Relaxed structures from a DFT study of Mo on Ni's site at the antiphase boundary on (110) in NiAl (Pm-3m)

They can include metastable forms and reference structures, such as a clean host or a free molecule. Learned potentials proposed many of the starting structures, and made any amorphous part.

A guest at one site (Al72MoNi71), relaxed in r2SCAN:
144
Lattice="0 8.1003 0 -8.5917 0 0 -1.4319 -2.842 24.3886" pbc="T T T"
Al -7.164 0.413 0.946
Al -4.3 0.413 0.947
Al -1.439 0.412 0.946
Ni -8.597 6.487 0.949
Ni -5.733 6.487 0.947
Ni -2.87 6.487 0.948
Ni -8.598 2.433 0.955
Ni -5.732 2.438 0.951
Ni -2.869 2.439 0.955
Al -7.166 4.462 0.951
Al -4.301 4.463 0.953
Al -1.437 4.462 0.951
Ni -8.597 0.402 2.961
Ni -5.733 0.399 2.964
Ni -2.87 0.401 2.966
Al -7.164 2.426 2.972
Al -4.302 2.426 2.972
Al -1.437 2.428 2.972
Ni -5.738 4.449 2.974
Ni -8.597 4.45 2.974
Ni -2.865 4.452 2.972
Al -7.166 6.477 2.966
Al -4.301 6.477 2.968
Al -1.437 6.477 2.966
Al -7.162 0.397 4.987
Al -4.302 0.396 4.991
Al -1.44 0.398 4.987
Ni -8.597 2.422 4.988
Ni -5.735 2.424 4.992
Ni -2.868 2.423 4.99
Al -7.171 4.447 5.003
Al -4.302 4.447 4.988
Al -1.433 4.446 5.003
Ni -8.598 6.477 4.976
Ni -5.739 6.469 4.979
Ni -2.864 6.469 4.979
Ni -8.598 0.392 6.998
Ni -5.74 0.393 7.022
Ni -2.864 0.393 7.023
Al -7.164 2.417 7.011
Al -4.302 2.41 7.007
Al -1.439 2.417 7.01
Ni -5.721 4.446 7.017
Ni -2.884 4.445 7.017
Al -7.17 6.458 7.002
Al -4.302 6.472 6.985
Al -1.434 6.458 7.003
Ni -8.598 4.434 7.061
Al -7.139 0.366 9.021
Al -4.303 0.372 9.046
Al -1.465 0.365 9.02
Ni -8.597 2.381 9.038
Ni -5.726 2.406 9.033
Ni -2.88 2.407 9.033
Al -7.158 4.409 9.047
Al -4.302 4.412 9.048
Al -1.446 4.409 9.048
Ni -8.599 6.422 9.032
Ni -5.709 6.427 9
Ni -2.895 6.428 8.999
Al -7.168 2.442 11.045
Al -4.302 2.394 11.035
Al -1.436 2.442 11.044
Al -7.071 6.372 11.008
Al -4.302 6.449 11.027
Al -1.533 6.372 11.007
Ni -5.705 0.375 11.08
Ni -2.901 0.375 11.077
Ni -5.706 4.405 11.074
Ni -2.896 4.405 11.074
Ni -8.597 4.452 11.06
Mo -8.598 0.282 11.179
Ni -7.118 -0.377 13.234
Ni -4.3 -0.35 13.209
Ni -1.479 -0.377 13.233
Al -5.752 1.661 13.246
Al -2.845 1.66 13.243
Ni -7.146 3.749 13.204
Ni -4.299 3.665 13.207
Ni -1.454 3.747 13.205
Al -8.595 5.761 13.211
Al -8.594 1.742 13.319
Al -5.701 5.711 13.256
Al -2.898 5.711 13.257
Al -8.596 -0.336 15.217
Al -5.722 -0.342 15.235
Al -2.876 -0.343 15.234
Ni -4.297 1.681 15.228
Al -8.595 3.726 15.211
Al -5.729 3.704 15.22
Al -2.869 3.704 15.221
Ni -7.154 5.741 15.233
Ni -4.3 5.72 15.249
Ni -1.442 5.74 15.233
Ni -7.154 1.7 15.265
Ni -1.446 1.7 15.263
Ni -7.165 -0.373 17.245
Ni -1.433 -0.373 17.246
Ni -7.162 3.691 17.241
Ni -1.436 3.69 17.241
Ni -4.299 -0.373 17.251
Al -8.595 1.664 17.264
Al -5.728 1.658 17.266
Al -2.871 1.657 17.266
Ni -4.299 3.675 17.252
Al -8.596 5.712 17.252
Al -5.731 5.709 17.261
Al -2.868 5.709 17.261
Al -8.596 -0.38 19.274
Al -5.733 -0.378 19.275
Al -2.866 -0.378 19.275
Ni -7.165 1.644 19.285
Ni -4.301 1.649 19.285
Ni -1.433 1.644 19.284
Al -8.595 3.67 19.273
Al -5.734 3.671 19.273
Al -2.866 3.671 19.272
Ni -7.166 5.69 19.274
Ni -4.299 5.699 19.28
Ni -1.435 5.689 19.274
Al -8.596 -2.409 21.294
Al -5.733 -2.407 21.294
Al -2.868 -2.406 21.296
Ni -7.167 -0.384 21.298
Ni -4.3 -0.378 21.297
Ni -1.434 -0.384 21.298
Al -8.596 1.642 21.3
Al -5.734 1.642 21.3
Al -2.866 1.642 21.299
Ni -7.164 3.67 21.298
Ni -4.3 3.669 21.291
Ni -1.437 3.67 21.296
Ni -7.164 -2.415 23.312
Ni -4.302 -2.419 23.313
Ni -1.436 -2.415 23.313
Al -8.597 -0.39 23.318
Al -5.732 -0.392 23.317
Al -2.868 -0.392 23.318
Ni -7.163 1.637 23.32
Ni -4.3 1.631 23.318
Ni -1.437 1.637 23.321
Al -8.597 3.659 23.316
Al -5.732 3.659 23.315
Al -2.869 3.658 23.316

A guest at one site (Al72MoNi71), relaxed in r2SCAN:
144
Lattice="0 8.1003 0 -8.5917 0 0 -1.4319 -2.842 24.3886" pbc="T T T"
Al -7.164 0.416 0.944
Al -4.301 0.417 0.942
Al -1.437 0.416 0.943
Ni -8.597 2.442 0.928
Ni -5.734 2.443 0.934
Ni -2.868 2.444 0.936
Al -7.165 4.469 0.943
Al -4.301 4.469 0.942
Al -1.437 4.47 0.943
Ni -2.866 6.493 0.95
Ni -8.597 6.492 0.954
Ni -5.737 6.493 0.951
Al -4.301 2.443 2.95
Ni -8.596 0.421 2.958
Ni -5.735 0.415 2.962
Ni -2.867 0.415 2.961
Al -7.164 2.444 2.951
Al -1.437 2.444 2.951
Ni -8.597 4.469 2.961
Ni -5.735 4.469 2.961
Ni -2.867 4.468 2.96
Al -7.169 6.494 2.98
Al -4.301 6.494 2.964
Al -1.433 6.494 2.979
Ni -8.596 2.449 4.948
Al -7.163 0.417 4.982
Al -4.302 0.426 4.982
Al -1.44 0.416 4.982
Ni -5.729 2.448 4.963
Ni -2.874 2.447 4.964
Al -7.163 4.48 4.983
Al -4.302 4.471 4.979
Al -1.44 4.48 4.984
Ni -8.597 6.498 5.046
Ni -5.718 6.5 4.993
Ni -2.884 6.5 4.992
Al -7.117 2.453 6.95
Al -1.486 2.453 6.948
Ni -8.599 0.4 6.997
Ni -5.719 0.419 7.015
Ni -2.884 0.419 7.014
Al -4.302 2.451 6.995
Ni -8.597 4.494 7.008
Ni -5.711 4.498 7.011
Ni -2.894 4.499 7.011
Al -7.154 6.498 7.022
Al -4.302 6.505 7.024
Al -1.448 6.497 7.022
Mo -8.598 2.423 8.999
Ni -5.679 2.426 9.042
Ni -2.925 2.427 9.041
Al -7.127 0.36 9.078
Al -4.301 0.393 9.072
Al -1.476 0.359 9.077
Al -7.126 4.49 9.072
Al -4.301 4.461 9.067
Al -1.475 4.49 9.071
Ni -8.597 6.474 9.052
Ni -5.73 6.477 9.064
Ni -2.874 6.476 9.063
Ni -8.598 0.396 11.109
Ni -5.715 0.377 11.107
Ni -2.883 0.377 11.107
Al -7.138 2.434 11.075
Al -4.301 2.424 11.057
Al -1.465 2.434 11.075
Ni -8.595 4.463 11.097
Ni -5.715 4.463 11.1
Ni -2.886 4.463 11.1
Al -7.173 6.479 11.064
Al -4.301 6.478 11.058
Al -1.43 6.478 11.064
Ni -7.167 -0.375 13.225
Ni -4.301 -0.384 13.231
Ni -1.431 -0.377 13.227
Ni -7.155 3.675 13.217
Ni -4.299 3.67 13.218
Ni -1.447 3.674 13.216
Al -8.596 5.691 13.246
Al -8.597 1.646 13.258
Al -5.731 1.638 13.254
Al -2.868 1.637 13.254
Al -5.729 5.696 13.254
Al -2.87 5.697 13.254
Al -8.596 -0.381 15.225
Al -5.731 -0.383 15.226
Al -2.869 -0.382 15.225
Ni -7.162 1.643 15.24
Ni -4.3 1.647 15.235
Ni -1.438 1.643 15.24
Al -8.596 3.669 15.217
Al -5.733 3.669 15.221
Al -2.867 3.668 15.221
Ni -7.165 5.699 15.231
Ni -4.299 5.69 15.24
Ni -1.434 5.699 15.231
Ni -7.165 -0.416 17.245
Ni -4.298 -0.412 17.246
Ni -1.436 -0.416 17.246
Ni -7.164 3.634 17.24
Ni -4.3 3.639 17.241
Ni -1.435 3.634 17.24
Al -8.596 1.618 17.258
Al -5.732 1.618 17.258
Al -2.869 1.619 17.258
Al -8.596 5.666 17.256
Al -5.734 5.668 17.257
Al -2.867 5.667 17.256
Al -8.596 -0.405 19.269
Al -5.731 -0.404 19.267
Al -2.87 -0.403 19.27
Ni -7.165 1.619 19.278
Ni -4.301 1.623 19.276
Ni -1.436 1.618 19.276
Al -8.597 3.646 19.269
Al -5.734 3.646 19.268
Al -2.866 3.646 19.268
Ni -7.164 5.672 19.277
Ni -4.3 5.67 19.276
Ni -1.437 5.673 19.276
Al -8.597 -2.422 21.292
Al -5.732 -2.422 21.291
Al -2.868 -2.422 21.292
Ni -7.163 -0.393 21.288
Ni -4.302 -0.396 21.29
Ni -1.437 -0.393 21.288
Al -8.598 1.631 21.292
Al -5.732 1.629 21.292
Al -2.868 1.63 21.292
Ni -7.164 3.657 21.292
Ni -4.3 3.654 21.29
Ni -1.438 3.659 21.296
Ni -7.165 -2.424 23.31
Ni -4.301 -2.423 23.309
Ni -1.437 -2.422 23.313
Al -8.595 -0.398 23.306
Al -5.732 -0.398 23.309
Al -2.87 -0.398 23.306
Ni -7.164 1.626 23.308
Ni -4.301 1.628 23.311
Ni -1.437 1.622 23.313
Al -8.598 3.652 23.314
Al -5.733 3.652 23.315
Al -2.868 3.652 23.314

A guest at one site (Al72MoNi71), relaxed in r2SCAN:
144
Lattice="0 8.1003 0 -8.5917 0 0 -1.4319 -2.842 24.3886" pbc="T T T"
Al -7.161 0.416 0.929
Al -4.301 0.416 0.934
Al -1.44 0.416 0.93
Ni -8.597 2.436 0.932
Ni -5.736 2.444 0.941
Ni -2.865 2.444 0.94
Al -4.301 4.468 0.936
Ni -8.597 6.495 0.933
Ni -5.737 6.49 0.941
Ni -2.865 6.489 0.941
Al -7.171 4.467 0.953
Al -1.43 4.466 0.953
Ni -8.596 0.417 2.927
Al -4.301 2.439 2.949
Al -4.301 6.496 2.95
Ni -5.734 0.417 2.96
Ni -2.867 0.416 2.962
Al -7.167 2.448 2.958
Al -1.435 2.448 2.958
Ni -8.597 4.469 3.023
Ni -5.721 4.466 2.965
Ni -2.881 4.466 2.965
Al -7.166 6.488 2.958
Al -1.435 6.487 2.958
Al -7.134 0.422 4.952
Al -4.301 0.421 4.985
Al -1.467 0.421 4.952
Ni -8.598 2.464 4.98
Ni -5.714 2.459 4.966
Ni -2.888 2.46 4.967
Al -7.154 4.471 5
Al -4.302 4.472 4.998
Al -1.448 4.472 5
Ni -8.597 6.481 4.979
Ni -5.713 6.483 4.968
Ni -2.888 6.482 4.968
Mo -8.597 0.421 7.042
Ni -5.679 0.431 7.038
Ni -2.924 0.43 7.039
Al -7.124 2.492 7.024
Al -4.301 2.457 7.022
Al -1.477 2.491 7.024
Ni -8.597 4.481 7.042
Ni -5.724 4.479 7.041
Ni -2.879 4.479 7.039
Al -7.12 6.457 7.024
Al -4.301 6.493 7.023
Al -1.482 6.456 7.024
Al -7.128 0.405 9.124
Al -4.301 0.406 9.088
Al -1.475 0.405 9.124
Ni -8.597 2.446 9.081
Ni -5.716 2.443 9.078
Ni -2.887 2.444 9.078
Al -7.155 4.456 9.077
Al -4.301 4.454 9.076
Al -1.447 4.456 9.077
Ni -8.597 6.466 9.079
Ni -5.712 6.466 9.08
Ni -2.891 6.467 9.08
Ni -8.597 4.466 11.048
Ni -8.597 0.401 11.117
Ni -5.735 0.399 11.096
Ni -2.868 0.4 11.097
Al -7.167 2.442 11.058
Al -4.302 2.426 11.067
Al -1.435 2.441 11.058
Ni -5.716 4.45 11.09
Ni -2.884 4.449 11.089
Al -7.16 6.474 11.06
Al -4.301 6.484 11.065
Al -1.443 6.474 11.06
Ni -7.16 -0.379 13.216
Ni -4.3 -0.368 13.21
Ni -1.442 -0.379 13.216
Ni -7.168 3.686 13.201
Ni -4.302 3.671 13.22
Ni -1.432 3.686 13.201
Al -8.596 5.696 13.243
Al -5.728 5.694 13.249
Al -2.872 5.694 13.248
Al -8.596 1.644 13.253
Al -5.737 1.647 13.25
Al -2.862 1.648 13.25
Al -8.596 -0.386 15.215
Al -5.731 -0.385 15.217
Al -2.869 -0.383 15.216
Ni -7.165 1.638 15.231
Ni -4.301 1.645 15.229
Ni -1.434 1.639 15.231
Al -8.596 3.666 15.213
Al -5.736 3.666 15.215
Al -2.865 3.665 15.213
Ni -7.164 5.69 15.228
Ni -4.299 5.691 15.231
Ni -1.438 5.69 15.228
Ni -7.165 -0.418 17.239
Ni -4.3 -0.413 17.236
Ni -1.435 -0.42 17.237
Ni -7.164 3.635 17.237
Ni -4.299 3.634 17.235
Ni -1.436 3.636 17.236
Al -8.596 5.665 17.249
Al -5.732 5.666 17.248
Al -8.597 1.616 17.252
Al -5.733 1.617 17.251
Al -2.867 1.616 17.251
Al -2.869 5.667 17.251
Al -8.597 -0.402 19.263
Al -5.732 -0.403 19.262
Al -2.868 -0.403 19.263
Ni -7.164 1.623 19.273
Ni -4.299 1.62 19.273
Ni -1.437 1.623 19.274
Al -8.597 3.647 19.262
Al -5.732 3.646 19.261
Al -2.868 3.646 19.262
Ni -7.163 5.674 19.268
Ni -4.303 5.671 19.27
Ni -1.437 5.674 19.268
Al -8.595 -2.422 21.282
Al -5.732 -2.422 21.286
Al -2.871 -2.422 21.282
Ni -7.163 -0.395 21.284
Ni -4.302 -0.394 21.286
Ni -1.438 -0.398 21.288
Al -8.598 1.628 21.289
Al -5.733 1.628 21.291
Al -2.868 1.628 21.289
Ni -7.164 3.654 21.285
Ni -4.301 3.654 21.284
Ni -1.437 3.658 21.289
Ni -7.165 -2.425 23.298
Ni -4.3 -2.424 23.299
Ni -1.437 -2.426 23.292
Al -8.596 -0.399 23.306
Al -5.733 -0.399 23.308
Al -2.869 -0.398 23.306
Ni -7.167 1.624 23.309
Ni -4.298 1.626 23.308
Ni -1.436 1.624 23.313
Al -8.595 3.649 23.307
Al -2.87 3.649 23.306
Al -5.733 3.651 23.308

A guest at one site (Al72MoNi71), relaxed in r2SCAN:
144
Lattice="0 8.1003 0 -8.5917 0 0 -1.4319 -2.842 24.3886" pbc="T T T"
Al -7.129 0.418 0.894
Al -4.301 0.418 0.931
Al -1.473 0.418 0.893
Ni -8.597 2.459 0.928
Ni -5.714 2.457 0.927
Ni -2.889 2.458 0.927
Al -7.156 4.468 0.946
Al -4.301 4.468 0.944
Al -1.446 4.468 0.946
Ni -8.597 6.477 0.925
Ni -5.714 6.479 0.925
Ni -2.888 6.479 0.925
Mo -8.597 0.418 2.975
Ni -5.679 0.415 2.982
Ni -2.924 0.415 2.981
Al -4.301 2.449 2.98
Al -7.123 2.484 2.981
Al -1.478 2.483 2.98
Ni -8.597 4.465 2.978
Ni -5.723 4.466 2.981
Ni -2.879 4.465 2.979
Al -7.124 6.451 2.979
Al -4.301 6.485 2.978
Al -1.478 6.45 2.978
Al -4.301 0.423 5.033
Ni -8.596 2.465 5.027
Ni -5.714 2.462 5.032
Ni -2.888 2.462 5.032
Al -7.156 4.473 5.015
Al -4.301 4.473 5.018
Al -1.446 4.473 5.015
Ni -8.597 6.48 5.025
Ni -5.714 6.484 5.028
Ni -2.887 6.485 5.028
Al -7.134 0.423 5.066
Al -1.468 0.423 5.065
Al -7.166 2.457 7.048
Al -1.436 2.457 7.048
Ni -8.597 4.481 6.993
Al -7.165 6.494 7.046
Al -1.437 6.494 7.046
Ni -8.598 0.43 7.093
Ni -5.736 0.433 7.061
Ni -2.867 0.432 7.062
Al -4.301 2.447 7.055
Ni -5.718 4.482 7.052
Ni -2.885 4.482 7.051
Al -4.301 6.505 7.052
Al -7.162 0.403 9.092
Al -4.301 0.403 9.087
Al -1.44 0.402 9.092
Ni -8.598 2.423 9.073
Ni -5.737 2.429 9.068
Ni -2.865 2.428 9.068
Al -7.172 4.453 9.066
Al -4.3 4.453 9.082
Al -1.43 4.454 9.066
Ni -8.596 6.481 9.068
Ni -5.737 6.476 9.066
Ni -2.867 6.476 9.065
Al -7.166 2.428 11.05
Al -4.301 2.426 11.048
Al -7.166 6.475 11.047
Al -4.301 6.476 11.046
Al -1.436 6.475 11.046
Ni -8.596 0.395 11.098
Ni -5.733 0.393 11.092
Ni -2.868 0.394 11.092
Al -1.436 2.428 11.05
Ni -8.596 4.446 11.078
Ni -5.736 4.445 11.079
Ni -2.864 4.446 11.079
Ni -7.165 -0.38 13.205
Ni -4.301 -0.376 13.202
Ni -1.436 -0.38 13.204
Al -8.596 1.644 13.242
Al -5.733 1.643 13.24
Al -2.867 1.642 13.241
Ni -7.163 3.676 13.202
Ni -4.3 3.675 13.199
Ni -1.438 3.677 13.201
Al -8.596 5.692 13.237
Al -5.732 5.693 13.234
Al -2.869 5.694 13.236
Al -8.597 -0.382 15.206
Al -5.732 -0.383 15.205
Al -2.868 -0.383 15.206
Ni -7.163 1.644 15.223
Ni -4.299 1.641 15.222
Ni -1.437 1.645 15.226
Al -8.596 3.667 15.204
Al -5.732 3.666 15.204
Al -2.868 3.666 15.205
Ni -7.163 5.693 15.217
Ni -4.302 5.691 15.218
Ni -1.436 5.693 15.217
Ni -7.163 -0.413 17.226
Ni -4.3 -0.411 17.228
Ni -1.437 -0.417 17.231
Al -8.597 1.618 17.243
Al -5.733 1.619 17.245
Al -2.867 1.619 17.243
Ni -7.164 3.637 17.226
Ni -4.301 3.637 17.225
Ni -1.436 3.64 17.23
Al -8.595 5.669 17.235
Al -5.732 5.669 17.238
Al -2.871 5.669 17.235
Ni -1.437 5.673 19.245
Al -8.596 -0.402 19.253
Al -5.733 -0.402 19.253
Al -2.869 -0.401 19.253
Ni -7.169 1.622 19.267
Ni -4.297 1.624 19.265
Ni -1.436 1.623 19.269
Al -8.595 3.647 19.253
Al -5.732 3.648 19.253
Al -2.869 3.647 19.252
Ni -7.164 5.672 19.252
Ni -4.301 5.674 19.254
Al -8.594 -2.421 21.266
Al -5.733 -2.421 21.27
Al -2.872 -2.421 21.266
Ni -7.168 -0.392 21.275
Ni -4.298 -0.392 21.274
Ni -1.437 -0.397 21.271
Al -8.603 1.629 21.292
Al -5.733 1.629 21.276
Al -2.863 1.629 21.292
Ni -7.168 3.655 21.274
Ni -4.297 3.653 21.274
Ni -1.437 3.659 21.268
Ni -7.165 -2.423 23.291
Ni -4.3 -2.423 23.292
Ni -1.436 -2.423 23.263
Al -8.596 -0.393 23.295
Al -5.733 -0.402 23.289
Al -2.869 -0.392 23.295
Ni -7.151 1.627 23.303
Ni -4.315 1.627 23.302
Al -8.596 3.647 23.293
Al -2.869 3.646 23.294
Al -5.733 3.656 23.288
Ni -1.437 1.626 23.358

A guest at one site (Al72MoNi71), relaxed in r2SCAN:
144
Lattice="0 8.1003 0 -8.5917 0 0 -1.4319 -2.842 24.3886" pbc="T T T"
Mo -8.597 2.437 0.949
Al -7.123 0.372 0.955
Al -4.301 0.406 0.955
Al -1.48 0.371 0.955
Ni -5.679 2.439 0.955
Ni -2.924 2.439 0.955
Al -7.122 4.506 0.955
Al -4.301 4.471 0.954
Al -1.479 4.505 0.955
Ni -8.597 6.488 0.954
Ni -5.723 6.489 0.959
Ni -2.88 6.489 0.956
Ni -8.596 0.395 3.007
Ni -5.714 0.397 3.011
Ni -2.887 0.398 3.013
Al -7.133 2.439 3.034
Al -4.301 2.438 3.002
Al -1.469 2.437 3.034
Ni -8.597 4.477 3.007
Ni -5.714 4.475 3.01
Ni -2.888 4.475 3.01
Al -7.155 6.488 2.987
Al -4.301 6.488 2.989
Al -1.446 6.488 2.987
Al -7.166 0.415 5.03
Al -4.301 0.424 5.037
Al -1.436 0.415 5.03
Ni -5.735 2.445 5.019
Ni -2.867 2.444 5.021
Al -7.165 4.476 5.029
Al -4.301 4.467 5.037
Al -1.437 4.476 5.029
Ni -8.597 6.494 4.959
Ni -5.719 6.496 5.015
Ni -2.882 6.496 5.014
Ni -8.598 2.447 5.051
Al -7.161 2.453 7.049
Al -4.301 2.453 7.046
Al -1.441 2.453 7.049
Al -7.171 6.503 7.027
Al -4.301 6.502 7.043
Al -1.43 6.503 7.027
Ni -8.597 0.438 7.06
Ni -5.737 0.432 7.055
Ni -2.866 0.432 7.054
Ni -8.597 4.48 7.059
Ni -5.736 4.487 7.055
Ni -2.866 4.486 7.053
Al -7.165 0.407 9.076
Al -4.3 0.408 9.075
Al -1.437 0.407 9.076
Ni -8.597 2.433 9.073
Ni -5.733 2.432 9.066
Ni -2.868 2.432 9.068
Al -7.165 4.459 9.076
Al -4.3 4.458 9.075
Al -1.437 4.459 9.076
Ni -8.598 6.483 9.054
Ni -5.736 6.483 9.059
Ni -2.865 6.484 9.058
Al -7.163 2.432 11.046
Al -4.301 2.432 11.045
Al -1.438 2.433 11.047
Al -7.167 6.482 11.041
Al -4.301 6.482 11.039
Al -1.435 6.483 11.042
Ni -8.597 0.406 11.077
Ni -5.732 0.4 11.077
Ni -2.868 0.4 11.08
Ni -8.596 4.45 11.079
Ni -5.732 4.451 11.079
Ni -2.868 4.451 11.08
Ni -7.165 -0.371 13.194
Ni -4.302 -0.374 13.195
Ni -1.435 -0.372 13.194
Al -8.597 1.647 13.234
Al -5.731 1.646 13.233
Al -2.869 1.646 13.235
Ni -7.163 3.678 13.199
Ni -4.301 3.677 13.2
Ni -1.438 3.677 13.202
Al -8.596 5.694 13.231
Al -5.732 5.696 13.231
Al -2.868 5.696 13.231
Al -8.595 -0.383 15.195
Al -5.732 -0.383 15.197
Al -2.87 -0.383 15.194
Ni -7.163 1.643 15.214
Ni -4.301 1.643 15.217
Ni -1.437 1.639 15.218
Al -8.597 3.667 15.203
Al -5.733 3.668 15.204
Al -2.867 3.668 15.203
Ni -7.164 5.693 15.214
Ni -4.3 5.693 15.213
Ni -1.436 5.696 15.216
Ni -7.164 -0.414 17.213
Ni -4.3 -0.413 17.214
Ni -1.436 -0.413 17.207
Al -8.596 1.619 17.236
Al -5.733 1.618 17.236
Al -2.869 1.62 17.236
Ni -7.167 3.636 17.227
Ni -4.297 3.637 17.225
Ni -1.436 3.636 17.231
Al -8.595 5.667 17.235
Al -5.733 5.669 17.236
Al -2.869 5.667 17.235
Al -8.593 -0.403 19.237
Al -5.732 -0.404 19.24
Al -2.872 -0.404 19.238
Ni -1.437 1.618 19.25
Al -5.732 3.647 19.246
Ni -1.437 5.675 19.249
Ni -7.167 1.624 19.255
Ni -4.298 1.624 19.255
Al -8.602 3.647 19.262
Al -2.863 3.647 19.262
Ni -7.168 5.671 19.255
Ni -4.298 5.67 19.254
Ni -1.436 -0.396 21.238
Al -8.597 -2.428 21.27
Al -5.733 -2.42 21.264
Al -2.869 -2.429 21.27
Ni -7.165 -0.396 21.266
Ni -4.301 -0.396 21.268
Al -8.597 1.632 21.27
Al -5.733 1.624 21.263
Al -2.869 1.633 21.27
Ni -7.152 3.654 21.278
Ni -4.314 3.654 21.278
Ni -1.437 3.654 21.333
Ni -7.146 -2.439 23.285
Ni -4.319 -2.439 23.286
Ni -1.438 -2.443 23.288
Al -8.561 -0.4 23.256
Al -5.733 -0.401 23.293
Al -2.904 -0.4 23.256
Ni -7.145 1.638 23.284
Ni -4.321 1.639 23.284
Ni -1.437 1.641 23.29
Al -8.586 3.649 23.31
Al -2.879 3.649 23.31
Al -5.733 3.65 23.308
